Relaxed point defects in Ge7Si25 (P1)

Each is one defect in a periodic cell, named by the atoms that it adds and removes. Nearby atoms may have rearranged, and its site needn't be the most stable one. Unless it was free, the lattice is the bulk crystal's, which may come from another functional.

Ga in place of one Ge atom (GaGe41Si150, charge -1), relaxed in r2SCAN:
192
Lattice="11.6457 -3.878 -10.975 3.8836 11.6441 -10.9752 7.7602 11.6398 10.9746" pbc="T T T"
Si 15.511 9.687 -17.807
Si 15.526 11.634 -16.453
Si 11.66 7.776 -16.437
Si 15.524 7.765 -16.445
Si 13.592 3.88 -15.11
Si 9.708 7.8 -15.109
Si 13.597 7.759 -15.073
Si 13.589 11.603 -15.108
Si 17.482 11.64 -15.108
Ge 9.689 5.817 -13.752
Si 13.596 1.966 -13.734
Si 13.617 5.811 -13.743
Si 9.702 9.716 -13.734
Si 13.6 9.698 -13.717
Si 17.465 9.715 -13.736
Si 17.5 13.573 -13.746
Si 11.645 9.716 -12.396
Si 11.62 13.616 -12.352
Si 19.394 13.607 -12.355
Si 11.67 1.93 -12.347
Ge 11.675 5.774 -12.342
Si 15.51 5.851 -12.347
Si 7.781 9.696 -12.343
Si 15.54 9.706 -12.35
Ge 15.555 13.546 -12.349
Si 11.667 0.006 -10.98
Ge 7.768 3.875 -10.974
Si 7.787 7.763 -11.001
Ge 11.636 7.79 -10.976
Si 15.543 7.776 -11
Si 7.777 11.602 -10.965
Ge 11.642 11.65 -10.975
Si 19.432 15.529 -10.997
Ge 15.524 15.554 -10.972
Si 11.66 3.828 -10.944
Si 15.536 11.602 -10.948
Ge 9.735 0.012 -9.566
Si 13.574 0 -9.624
Si 9.733 3.839 -9.59
Si 13.578 3.88 -9.581
Ge 5.866 7.773 -9.56
Si 9.679 7.762 -9.612
Ge 13.622 7.771 -9.558
Si 17.436 7.76 -9.614
Si 5.858 11.611 -9.595
Si 13.61 11.605 -9.593
Si 9.684 11.664 -9.584
Si 17.452 11.651 -9.583
Si 13.563 15.524 -9.621
Ge 17.51 15.534 -9.561
Si 21.328 15.523 -9.615
Si 21.34 19.411 -9.584
Si 9.711 -1.965 -8.203
Ge 13.57 1.921 -8.199
Si 9.718 1.963 -8.171
Si 5.829 5.798 -8.199
Ge 9.709 5.807 -8.225
Si 13.591 5.79 -8.203
Si 5.84 9.734 -8.179
Ge 9.703 9.707 -8.206
Si 13.599 9.728 -8.174
Ge 17.464 9.696 -8.197
Ge 5.818 13.582 -8.228
Si 9.721 13.576 -8.206
Ge 13.589 13.573 -8.226
Si 17.474 13.557 -8.201
Ge 13.579 17.456 -8.196
Si 17.48 17.49 -8.177
Ge 21.347 17.459 -8.198
Si 7.792 13.578 -6.851
Si 7.794 -1.949 -6.842
Si 7.791 1.938 -6.816
Si 11.627 1.953 -6.795
Si 3.911 5.812 -6.834
Si 7.748 5.809 -6.832
Si 11.673 5.812 -6.838
Si 15.509 5.808 -6.836
Si 3.914 9.698 -6.818
Si 7.751 9.713 -6.806
Si 11.671 9.699 -6.819
Si 15.509 9.71 -6.8
Si 11.626 13.564 -6.832
Si 15.553 13.575 -6.84
Si 19.391 13.57 -6.833
Si 11.625 17.476 -6.797
Si 15.553 17.458 -6.819
Si 19.388 17.474 -6.805
Si 7.776 -0.021 -5.489
Si 3.894 3.892 -5.454
Si 7.757 3.883 -5.467
Si 11.651 3.893 -5.457
Si 15.526 3.877 -5.479
Si 3.896 7.745 -5.485
Si 11.657 7.744 -5.487
Si 7.765 7.759 -5.484
Si 15.527 7.751 -5.478
Si 11.649 11.642 -5.47
Si 19.413 11.644 -5.467
Si 7.777 11.66 -5.47
Si 15.541 11.655 -5.46
Si 7.776 15.506 -5.494
Si 11.645 15.512 -5.481
Si 15.54 15.503 -5.484
Si 19.406 15.518 -5.484
Si 15.525 19.403 -5.473
Si 5.838 -0.004 -4.134
Si 1.945 3.916 -4.122
Si 5.831 3.876 -4.091
Si 9.702 3.919 -4.13
Si 13.597 3.877 -4.105
Si 5.833 7.718 -4.138
Si 13.588 7.718 -4.134
Si 9.714 7.755 -4.13
Si 17.479 7.757 -4.129
Si 9.714 11.637 -4.105
Si 17.48 11.638 -4.1
Si 5.827 11.676 -4.136
Si 13.589 11.674 -4.131
Si 9.705 15.479 -4.138
Si 13.594 15.516 -4.131
Si 17.471 15.477 -4.132
Si 13.597 19.402 -4.098
Ge 1.943 1.927 -2.771
Si 5.838 1.918 -2.767
Ge 9.676 1.937 -2.773
Si 9.691 5.832 -2.752
Si 17.465 5.832 -2.758
Ge 5.801 9.696 -2.778
Si 9.732 9.69 -2.77
Ge 13.57 9.694 -2.774
Si 17.506 9.69 -2.765
Si 13.583 13.592 -2.757
Si 13.618 17.45 -2.769
Ge 9.687 17.457 -2.781
Si 5.826 5.824 -2.743
Si 13.6 5.812 -2.742
Si 9.719 13.574 -2.745
Si 17.489 13.572 -2.736
Si 13.606 21.336 -2.74
Ge 3.916 1.923 -1.351
Si 3.882 5.82 -1.423
Si 7.765 5.81 -1.371
Si 11.642 5.829 -1.426
Si 15.539 5.816 -1.374
Ge 7.788 9.654 -1.37
Si 11.626 9.724 -1.379
Ge 15.557 9.654 -1.37
Si 19.402 9.73 -1.377
Si 7.762 13.589 -1.425
Si 11.656 13.576 -1.375
Si 15.526 13.585 -1.424
Ge 11.673 17.416 -1.372
Si 15.511 17.478 -1.376
Si 11.647 21.352 -1.424
Ge 0.008 0.001 -0.002
Ga 3.866 3.921 -0.004
Si 7.774 3.886 -0.004
Si 7.766 7.708 0.031
Si 15.537 7.711 0.032
Ge 3.881 7.756 -0.018
Ge 11.641 7.76 -0.002
Si 11.657 11.646 -0.022
Ge 7.749 11.668 0.001
Ge 15.508 11.666 0.002
Ge 7.765 15.521 -0.001
Si 11.654 15.472 0.031
Ge 11.641 19.43 -0.001
Ge 5.832 3.892 1.397
Si 5.837 7.709 1.382
Si 13.607 7.721 1.38
Si 9.684 7.766 1.393
Si 13.552 11.64 1.361
Ge 9.735 11.65 1.416
Si 9.728 15.48 1.385
Si 13.57 15.528 1.395
Ge 5.823 9.679 2.743
Si 5.845 5.828 2.797
Si 9.705 9.672 2.774
Ge 13.587 9.686 2.75
Si 9.715 13.604 2.804
Ge 13.578 13.574 2.78
Ge 9.709 17.448 2.751
Si 3.909 5.814 4.145
Si 7.783 9.69 4.134
Si 11.623 9.687 4.141
Si 7.788 13.577 4.161
Si 11.624 13.589 4.179
Si 7.778 7.772 5.516
Si 7.775 11.617 5.487
Si 11.64 11.628 5.499
Si 5.822 7.795 6.839
Si 9.7 11.598 6.842

One Si vacancy (Ge21Si74, net moment 0.3 μB), relaxed in r2SCAN:
95
Lattice="3.8834 -3.8782 -10.9749 -7.76 3.8825 -10.9749 19.4036 3.879 10.9746" pbc="T T T"
Si 0.01 0.009 -16.428
Si -1.933 0.029 -15.091
Si 1.964 -0.005 -15.083
Si 5.824 1.984 -13.79
Si 1.998 -1.936 -13.726
Si -1.934 1.946 -13.71
Si 1.983 1.916 -13.702
Si 0.027 1.942 -12.381
Si 3.95 1.923 -12.354
Si 7.708 1.932 -12.394
Si 3.928 -1.902 -12.348
Si -3.87 1.939 -12.341
Ge 0.121 0.022 -10.958
Si 4.295 0.007 -11.005
Ge 0.002 3.879 -10.963
Ge 7.748 3.867 -10.982
Ge 7.262 0.036 -10.942
Si 3.909 3.821 -10.946
Si 11.656 3.834 -10.937
Si -3.888 3.854 -10.949
Ge 2.228 0.005 -9.588
Ge 9.484 0.01 -9.592
Si 1.976 3.838 -9.592
Si 5.816 3.813 -9.565
Si 9.712 3.84 -9.599
Si -5.788 3.941 -9.564
Si -1.968 3.895 -9.583
Si 13.588 3.895 -9.586
Ge 5.833 -1.75 -8.268
Si 1.997 -1.955 -8.206
Si 9.656 -1.949 -8.205
Ge 5.835 1.8 -8.196
Ge -1.939 1.934 -8.204
Si 1.996 1.945 -8.188
Ge 13.576 1.939 -8.204
Si 9.673 1.952 -8.191
Si 11.606 -1.939 -6.858
Si 3.912 -1.955 -6.837
Si 7.75 -1.943 -6.825
Si -3.895 1.947 -6.799
Si 0.041 1.922 -6.843
Si 3.888 1.926 -6.796
Si 7.782 1.923 -6.793
Si 11.608 1.944 -6.831
Si 15.557 1.945 -6.831
Si 0.009 -0.029 -5.5
Si 3.884 -0.03 -5.468
Si 11.63 0 -5.494
Si 15.547 -0.008 -5.499
Si 0 3.88 -5.504
Si 3.903 3.891 -5.472
Si 7.758 3.886 -5.462
Si 11.652 3.891 -5.485
Si 15.537 3.878 -5.469
Si 7.78 -0.024 -5.446
Si 1.937 -0.071 -4.153
Si 13.592 0.022 -4.168
Si 1.94 3.911 -4.157
Si 5.823 0 -4.098
Si 9.718 -0.041 -4.104
Si 17.459 -0.043 -4.113
Si 5.826 3.882 -4.095
Si 9.71 3.915 -4.129
Si 13.592 3.874 -4.114
Ge 1.922 1.903 -2.829
Ge 9.682 1.942 -2.757
Si 13.612 1.933 -2.772
Ge 17.453 1.934 -2.755
Si 5.827 1.947 -2.741
Si 5.811 5.8 -2.717
Si 9.695 5.829 -2.743
Si 13.593 5.8 -2.74
Ge 3.853 1.929 -1.36
Ge 11.676 1.896 -1.359
Ge 19.459 1.896 -1.361
Si 7.728 1.966 -1.361
Si 15.506 1.96 -1.37
Si 7.754 5.811 -1.363
Si 11.643 5.83 -1.406
Ge 0.024 0.012 0.005
Si 7.647 3.885 -0.003
Ge 11.604 3.906 0.012
Si 15.568 3.885 -0.017
Si 9.607 3.88 1.364
Ge 13.622 3.895 1.419
Si 17.504 3.878 1.359
Ge 9.696 1.927 2.745
Ge 17.473 1.923 2.741
Si 13.594 1.89 2.775
Si 13.603 5.883 2.794
Si 11.668 1.931 4.127
Si 15.515 1.928 4.145
Si 19.444 1.934 4.106
Si 15.521 3.87 5.513
Si 17.484 3.877 6.86

One interstitial H atom (Ge21HSi75, charge +1), loosely relaxed in r2SCAN:
97
Lattice="-3.8834 3.8782 10.9749 -7.76 3.8825 -10.9749 -11.6436 -7.7615 0.0003" pbc="T T T"
Ge -13.55 0.013 -9.572
Ge -17.472 -1.958 -8.241
Si -13.576 -1.963 -8.221
Ge -9.715 1.919 -8.19
Si -19.456 -1.912 -6.882
Si -15.497 -1.925 -6.872
Si -11.672 -1.958 -6.838
Si -11.67 1.939 -6.798
Si -7.736 1.93 -6.822
Si -15.476 -3.854 -5.511
Si -15.516 -0.019 -5.49
Si -11.657 -0.02 -5.482
Si -7.772 -0.024 -5.485
Si -11.643 3.884 -5.466
Si -7.835 3.921 -5.548
Si -17.487 -3.586 -4.34
Si -5.831 -0.154 -4.159
Si -13.576 -3.883 -4.1
Si -17.466 0.005 -4.145
Si -13.592 -0.048 -4.135
Si -9.709 -0.02 -4.131
Si -13.593 3.908 -4.136
Si -9.707 3.878 -4.099
H -6.005 2.824 -3.598
Si -13.552 -5.843 -2.787
Si -9.718 -1.94 -2.758
Si -17.445 1.911 -2.766
Ge -13.614 1.926 -2.78
Si -9.691 1.915 -2.783
Si -13.575 -1.952 -2.745
Si -17.483 -1.888 -2.735
Si -9.705 5.808 -2.742
Ge -5.861 1.563 -2.517
Si -11.67 -5.804 -1.379
Si -19.418 -1.957 -1.371
Si -7.78 -1.956 -1.421
Si -15.528 -1.931 -1.428
Si -11.64 -1.948 -1.375
Ge -11.629 1.89 -1.374
Si -15.549 1.954 -1.38
Si -11.658 5.82 -1.423
Si -7.865 1.927 -1.307
Ge -3.796 1.889 -1.319
Si -11.637 -3.881 -0.031
Ge -7.783 -3.874 0.002
Ge -15.556 -3.84 0.006
Si -19.406 -0.06 0.03
Si -11.647 -0.056 0.029
Ge -7.794 -0.054 0.042
Ge -15.538 -0.007 0.001
Si -15.51 3.874 -0.027
Ge -11.666 3.898 -0.002
Si -7.751 3.881 -0.01
Si -3.869 -0.082 0.054
Ge -13.56 -3.861 1.399
Si -9.743 -3.887 1.354
Si -5.807 -0.054 1.392
Si -21.336 -0.046 1.375
Si -17.493 -0.003 1.393
Si -13.572 -0.044 1.381
Si -9.753 -0.014 1.42
Si -1.954 -0.007 1.407
Si -13.62 3.87 1.361
Ge -9.684 3.884 1.412
Si -5.861 3.869 1.372
Si -13.613 -5.836 2.747
Ge -13.595 1.918 2.747
Ge -17.482 -1.954 2.782
Ge -9.73 -1.969 2.79
Si -13.585 -1.919 2.798
Si -5.818 -1.931 2.804
Si -9.71 1.909 2.774
Ge -5.83 1.911 2.753
Si -9.703 5.84 2.792
Si -11.631 1.929 4.13
Si -7.794 1.917 4.137
Si -3.868 1.926 4.135
Si -15.51 -1.952 4.157
Si -19.446 -1.945 4.17
Si -11.684 -1.934 4.178
Si -7.749 -1.949 4.153
Si -15.519 -3.908 5.486
Si -11.668 -3.889 5.495
Si -15.533 -0.007 5.498
Si -11.646 0.009 5.511
Si -7.774 -0.009 5.501
Si -7.765 3.859 5.495
Si -13.598 -3.928 6.847
Si -13.595 0.029 6.84
Si -5.817 3.861 6.841
Si -9.706 -0.044 6.866
Ge -13.616 -1.951 8.198
Si -9.701 1.86 8.246
Si -5.835 1.939 8.213
Ge -11.63 -2.001 9.601
Si -7.755 1.919 9.598
Ge -3.898 3.868 10.969

One interstitial H atom (Ge21HSi75, charge -1), relaxed in r2SCAN:
97
Lattice="-3.8834 3.8782 10.9749 -7.76 3.8825 -10.9749 -11.6436 -7.7615 0.0003" pbc="T T T"
Ge -7.775 3.873 -10.962
Ge -13.535 0.003 -9.59
Ge -17.457 -1.954 -8.229
Si -13.571 -1.96 -8.201
Ge -9.855 1.937 -8.091
Si -19.421 -1.953 -6.836
Si -11.644 -1.972 -6.843
Si -15.494 -1.944 -6.839
Si -7.774 1.937 -6.84
Si -11.964 1.947 -6.596
H -13.316 1.944 -5.647
Si -15.505 -3.867 -5.465
Si -11.628 -0.074 -5.456
Si -15.498 -0.018 -5.488
Si -7.739 -0.012 -5.494
Si -7.754 3.875 -5.481
Si -11.616 3.953 -5.441
Si -13.568 -3.883 -4.101
Si -17.459 -3.846 -4.139
Si -17.447 -0.007 -4.137
Si -13.574 -0.046 -4.132
Si -9.676 -0.017 -4.134
Si -5.815 -0.043 -4.137
Si -13.575 3.921 -4.134
Si -9.677 3.888 -4.103
Si -13.545 -5.833 -2.777
Si -17.467 -1.93 -2.76
Si -9.698 -1.933 -2.756
Si -17.427 1.927 -2.773
Ge -13.598 1.934 -2.784
Si -9.68 1.928 -2.781
Ge -5.837 1.934 -2.778
Si -13.578 -1.952 -2.736
Si -9.683 5.813 -2.736
Si -11.66 -5.807 -1.372
Si -19.39 -1.943 -1.37
Si -15.529 -1.941 -1.417
Si -11.629 -1.949 -1.381
Si -7.759 -1.935 -1.421
Ge -11.619 1.9 -1.369
Ge -3.843 1.897 -1.375
Si -15.53 1.964 -1.379
Si -7.787 1.968 -1.39
Si -11.647 5.83 -1.423
Ge -15.536 -3.86 0.007
Si -11.614 -3.877 -0.029
Ge -7.768 -3.865 -0.007
Si -19.393 -0.05 0.034
Si -11.627 -0.053 0.021
Ge -15.522 -0.004 -0.004
Ge -7.77 0.007 -0.011
Si -3.86 -0.039 0.033
Si -15.486 3.883 -0.028
Ge -11.666 3.91 0.009
Si -7.745 3.883 -0.025
Ge -13.538 -3.871 1.407
Si -9.724 -3.877 1.362
Si -21.326 -0.044 1.381
Si -17.476 0.01 1.395
Si -13.553 -0.042 1.375
Si -9.719 0.002 1.397
Si -5.799 -0.029 1.355
Si -1.962 -0.026 1.427
Si -13.615 3.919 1.391
Ge -9.671 3.894 1.411
Si -5.852 3.873 1.364
Si -5.847 -1.918 2.727
Ge -13.574 1.928 2.73
Si -13.573 -5.849 2.762
Ge -17.479 -1.948 2.776
Si -13.576 -1.919 2.798
Ge -9.702 -1.949 2.794
Si -9.695 1.914 2.769
Ge -5.82 1.918 2.753
Si -9.709 5.843 2.807
Si -11.617 1.933 4.131
Si -7.783 1.922 4.146
Si -3.843 1.949 4.128
Si -19.437 -1.933 4.174
Si -15.504 -1.947 4.156
Si -11.67 -1.934 4.17
Si -7.711 -1.947 4.155
Si -15.51 -3.896 5.484
Si -11.646 -3.893 5.494
Si -15.525 -0.007 5.496
Si -11.63 0.009 5.51
Si -7.754 -0.005 5.501
Si -7.759 3.867 5.493
Si -13.584 -3.926 6.843
Si -13.584 0.035 6.837
Si -5.808 3.87 6.846
Si -9.688 -0.003 6.868
Ge -13.608 -1.949 8.197
Si -9.687 1.929 8.233
Si -5.837 1.95 8.223
Ge -11.618 -1.994 9.596
Si -7.753 1.943 9.61

One interstitial H atom (Ge21HSi75, atomic moments summing to 0.3 μB), loosely relaxed in r2SCAN:
97
Lattice="-3.8834 3.8782 10.9749 -7.76 3.8825 -10.9749 -11.6436 -7.7615 0.0003" pbc="T T T"
Ge -13.543 0.023 -9.588
Ge -17.479 -1.959 -8.237
Si -13.574 -1.95 -8.239
Ge -9.707 1.912 -8.179
Si -19.456 -1.934 -6.865
Si -15.488 -1.917 -6.89
Si -11.675 -1.958 -6.843
Si -11.671 1.938 -6.798
Si -7.734 1.923 -6.805
Si -15.476 -3.826 -5.534
Si -15.525 -0.02 -5.495
Si -11.66 -0.021 -5.481
Si -7.765 -0.031 -5.481
Si -11.64 3.884 -5.465
Si -7.812 3.908 -5.525
Si -17.46 -3.529 -4.363
Si -13.588 -3.887 -4.11
Si -5.833 -0.152 -4.149
Si -13.598 -0.051 -4.138
Si -17.472 0.02 -4.143
Si -9.709 -0.016 -4.13
Si -13.594 3.91 -4.139
Si -9.7 3.868 -4.1
H -5.794 2.924 -3.473
Si -13.571 -5.84 -2.784
Si -17.484 -1.858 -2.758
Si -9.72 -1.939 -2.758
Si -17.451 1.924 -2.774
Ge -13.618 1.926 -2.783
Si -9.689 1.916 -2.774
Si -13.583 -1.957 -2.748
Si -9.702 5.801 -2.742
Ge -5.872 1.529 -2.504
Si -11.679 -5.808 -1.382
Si -19.407 -1.96 -1.377
Si -11.646 -1.95 -1.378
Si -15.541 -1.935 -1.436
Si -7.778 -1.947 -1.422
Ge -11.632 1.883 -1.374
Si -15.554 1.953 -1.384
Si -11.658 5.817 -1.426
Si -7.857 1.911 -1.308
Ge -3.81 1.855 -1.31
Ge -15.562 -3.853 -0.012
Si -11.645 -3.882 -0.034
Ge -7.788 -3.87 -0.001
Si -19.412 -0.063 0.026
Si -11.652 -0.061 0.032
Ge -7.805 -0.051 0.047
Ge -15.539 -0.011 -0.005
Si -15.504 3.879 -0.04
Ge -11.665 3.893 -0.003
Si -7.756 3.874 -0.023
Si -3.86 -0.088 0.062
Ge -13.571 -3.866 1.395
Si -9.75 -3.892 1.353
Si -5.809 -0.055 1.386
Si -21.339 -0.048 1.376
Si -17.495 -0.001 1.386
Si -13.578 -0.048 1.381
Si -9.758 -0.025 1.428
Si -1.954 -0.02 1.419
Si -13.62 3.869 1.359
Ge -9.682 3.883 1.413
Si -5.864 3.869 1.359
Ge -13.595 1.915 2.746
Ge -5.834 1.912 2.748
Si -13.608 -5.841 2.75
Ge -17.487 -1.954 2.773
Ge -9.74 -1.976 2.798
Si -13.591 -1.924 2.798
Si -5.82 -1.927 2.801
Si -9.715 1.906 2.776
Si -9.705 5.837 2.798
Si -11.634 1.924 4.135
Si -7.796 1.92 4.138
Si -3.869 1.924 4.132
Si -15.517 -1.954 4.155
Si -19.442 -1.934 4.173
Si -11.694 -1.947 4.185
Si -7.75 -1.95 4.152
Si -15.527 -3.909 5.486
Si -11.671 -3.9 5.499
Si -15.539 -0.006 5.496
Si -11.647 0.001 5.512
Si -7.777 -0.007 5.497
Si -7.778 3.866 5.492
Si -13.602 -3.934 6.845
Si -13.599 0.027 6.839
Si -5.827 3.866 6.838
Si -9.705 -0.034 6.871
Ge -13.62 -1.955 8.198
Si -9.7 1.872 8.239
Si -5.838 1.941 8.211
Ge -11.632 -2 9.601
Si -7.756 1.923 9.595
Ge -3.902 3.864 10.97

Al in place of one Si atom (AlGe42Si149, charge -1), relaxed in r2SCAN:
192
Lattice="11.6457 -3.878 -10.975 3.8836 11.6441 -10.9752 7.7602 11.6398 10.9746" pbc="T T T"
Si 15.52 9.673 -17.799
Si 15.531 11.634 -16.461
Si 11.66 7.778 -16.435
Si 15.514 7.761 -16.435
Si 13.597 3.871 -15.097
Si 9.708 7.801 -15.107
Si 13.592 7.75 -15.064
Si 13.597 11.6 -15.112
Si 17.479 11.642 -15.109
Ge 9.688 5.818 -13.751
Si 13.584 1.95 -13.723
Si 13.61 5.805 -13.735
Si 9.7 9.718 -13.733
Si 13.599 9.695 -13.717
Si 17.463 9.718 -13.735
Si 17.5 13.574 -13.746
Si 11.636 1.935 -12.364
Si 11.643 9.716 -12.398
Si 11.629 13.61 -12.353
Si 19.394 13.61 -12.354
Ge 11.671 5.767 -12.335
Si 15.506 5.836 -12.344
Si 7.778 9.706 -12.343
Si 15.538 9.699 -12.35
Ge 15.557 13.544 -12.348
Si 11.615 0.007 -11.04
Ge 7.766 3.879 -10.972
Ge 15.516 3.87 -10.97
Si 7.783 7.768 -10.999
Ge 11.631 7.791 -10.978
Si 15.535 7.768 -10.998
Ge 11.641 11.648 -10.974
Si 19.435 15.532 -10.996
Ge 15.529 15.555 -10.973
Si 11.657 3.82 -10.94
Si 7.768 11.606 -10.943
Si 15.536 11.598 -10.947
Ge 9.726 0.012 -9.578
Al 13.549 0.001 -9.609
Si 9.731 3.834 -9.589
Si 13.566 3.896 -9.561
Ge 5.864 7.758 -9.556
Si 9.677 7.762 -9.613
Ge 13.613 7.788 -9.559
Si 17.43 7.762 -9.614
Si 5.851 11.595 -9.567
Si 13.608 11.615 -9.594
Si 9.685 11.66 -9.581
Si 17.451 11.653 -9.582
Si 13.571 15.531 -9.618
Ge 17.513 15.536 -9.56
Si 21.33 15.525 -9.613
Si 21.341 19.417 -9.583
Si 9.722 -1.96 -8.204
Si 9.726 1.959 -8.172
Ge 13.581 1.964 -8.168
Si 5.829 5.785 -8.199
Ge 9.708 5.805 -8.228
Si 13.585 5.811 -8.211
Si 5.837 9.71 -8.178
Ge 9.698 9.703 -8.203
Si 13.595 9.741 -8.176
Ge 17.461 9.698 -8.198
Ge 5.83 13.542 -8.198
Si 9.699 13.568 -8.201
Ge 13.587 13.58 -8.228
Si 17.474 13.56 -8.2
Ge 13.576 17.465 -8.2
Si 17.483 17.488 -8.17
Ge 21.346 17.463 -8.199
Si 7.803 -1.949 -6.844
Si 7.799 1.934 -6.819
Si 11.634 1.967 -6.788
Si 3.91 5.812 -6.834
Si 7.748 5.806 -6.833
Si 11.67 5.815 -6.838
Si 15.499 5.807 -6.84
Si 3.911 9.697 -6.816
Si 7.748 9.711 -6.803
Si 11.669 9.702 -6.819
Si 15.504 9.713 -6.802
Si 7.783 13.556 -6.826
Si 11.62 13.574 -6.839
Si 15.55 13.579 -6.841
Si 19.39 13.57 -6.831
Si 11.618 17.473 -6.805
Si 15.548 17.465 -6.823
Si 19.393 17.472 -6.798
Si 7.782 -0.023 -5.49
Si 3.891 3.892 -5.457
Si 7.763 3.881 -5.47
Si 15.537 3.89 -5.461
Si 3.893 7.745 -5.484
Si 11.655 7.745 -5.486
Si 15.519 7.748 -5.488
Si 7.766 7.756 -5.485
Si 11.641 11.647 -5.473
Si 19.407 11.644 -5.469
Si 15.537 11.658 -5.463
Si 7.773 15.505 -5.494
Si 11.639 15.516 -5.48
Si 15.532 15.513 -5.493
Si 19.406 15.515 -5.476
Si 15.525 19.407 -5.471
Si 11.644 3.899 -5.449
Si 7.786 11.648 -5.449
Si 5.84 -0.007 -4.139
Si 1.942 3.915 -4.126
Si 5.833 3.878 -4.101
Si 9.701 3.924 -4.122
Si 13.596 3.88 -4.103
Si 5.832 7.723 -4.141
Si 13.586 7.721 -4.134
Si 9.713 7.757 -4.128
Si 17.466 7.752 -4.141
Si 9.718 11.631 -4.091
Si 17.474 11.641 -4.102
Si 5.823 11.677 -4.133
Si 13.584 11.679 -4.134
Si 9.699 15.48 -4.137
Si 13.591 15.52 -4.132
Si 17.458 15.487 -4.144
Si 13.594 19.402 -4.101
Ge 1.923 1.938 -2.764
Si 5.856 1.919 -2.78
Ge 9.683 1.934 -2.776
Si 5.843 5.826 -2.753
Ge 5.797 9.697 -2.776
Si 9.737 9.686 -2.761
Ge 13.566 9.698 -2.774
Si 17.489 9.678 -2.785
Si 13.578 13.596 -2.757
Si 17.472 13.589 -2.756
Ge 9.688 17.459 -2.779
Si 13.616 17.452 -2.769
Si 9.694 5.838 -2.749
Si 13.602 5.814 -2.741
Si 17.471 5.839 -2.749
Si 9.718 13.575 -2.742
Si 13.601 21.337 -2.738
Ge 3.927 1.906 -1.376
Si 3.901 5.821 -1.433
Si 7.772 5.822 -1.369
Si 11.645 5.832 -1.423
Si 15.54 5.821 -1.373
Ge 7.785 9.658 -1.371
Si 11.628 9.72 -1.372
Ge 15.554 9.66 -1.37
Si 19.367 9.727 -1.392
Si 7.759 13.591 -1.425
Si 11.653 13.577 -1.372
Si 15.52 13.59 -1.425
Ge 11.672 17.417 -1.369
Si 15.509 17.483 -1.376
Si 11.649 21.363 -1.413
Ge 0.013 0.01 0.006
Ge 3.891 3.913 -0.017
Si 7.794 3.888 -0.018
Si 7.763 7.717 0.034
Si 15.538 7.715 0.033
Ge 11.647 7.759 0.006
Si 11.648 11.646 -0.019
Ge 7.742 11.67 0.002
Ge 15.494 11.671 0.007
Ge 7.763 15.524 -0.002
Si 11.654 15.472 0.034
Ge 11.642 19.432 -0.001
Ge 5.865 3.892 1.396
Si 5.837 7.717 1.387
Si 13.612 7.72 1.388
Si 9.683 7.772 1.391
Si 13.54 11.637 1.362
Ge 9.726 11.653 1.416
Si 9.726 15.481 1.386
Si 13.57 15.519 1.398
Ge 5.82 9.686 2.749
Si 5.823 5.839 2.801
Si 9.705 9.676 2.775
Ge 13.589 9.686 2.754
Si 9.713 13.606 2.805
Ge 13.58 13.567 2.782
Ge 9.707 17.449 2.752
Si 7.785 9.693 4.136
Si 11.624 9.689 4.141
Si 3.9 5.835 4.17
Si 7.786 13.576 4.161
Si 11.625 13.588 4.177
Si 7.772 7.773 5.514
Si 7.774 11.62 5.492
Si 11.64 11.63 5.499
Si 5.827 7.806 6.853
Si 9.703 11.602 6.85
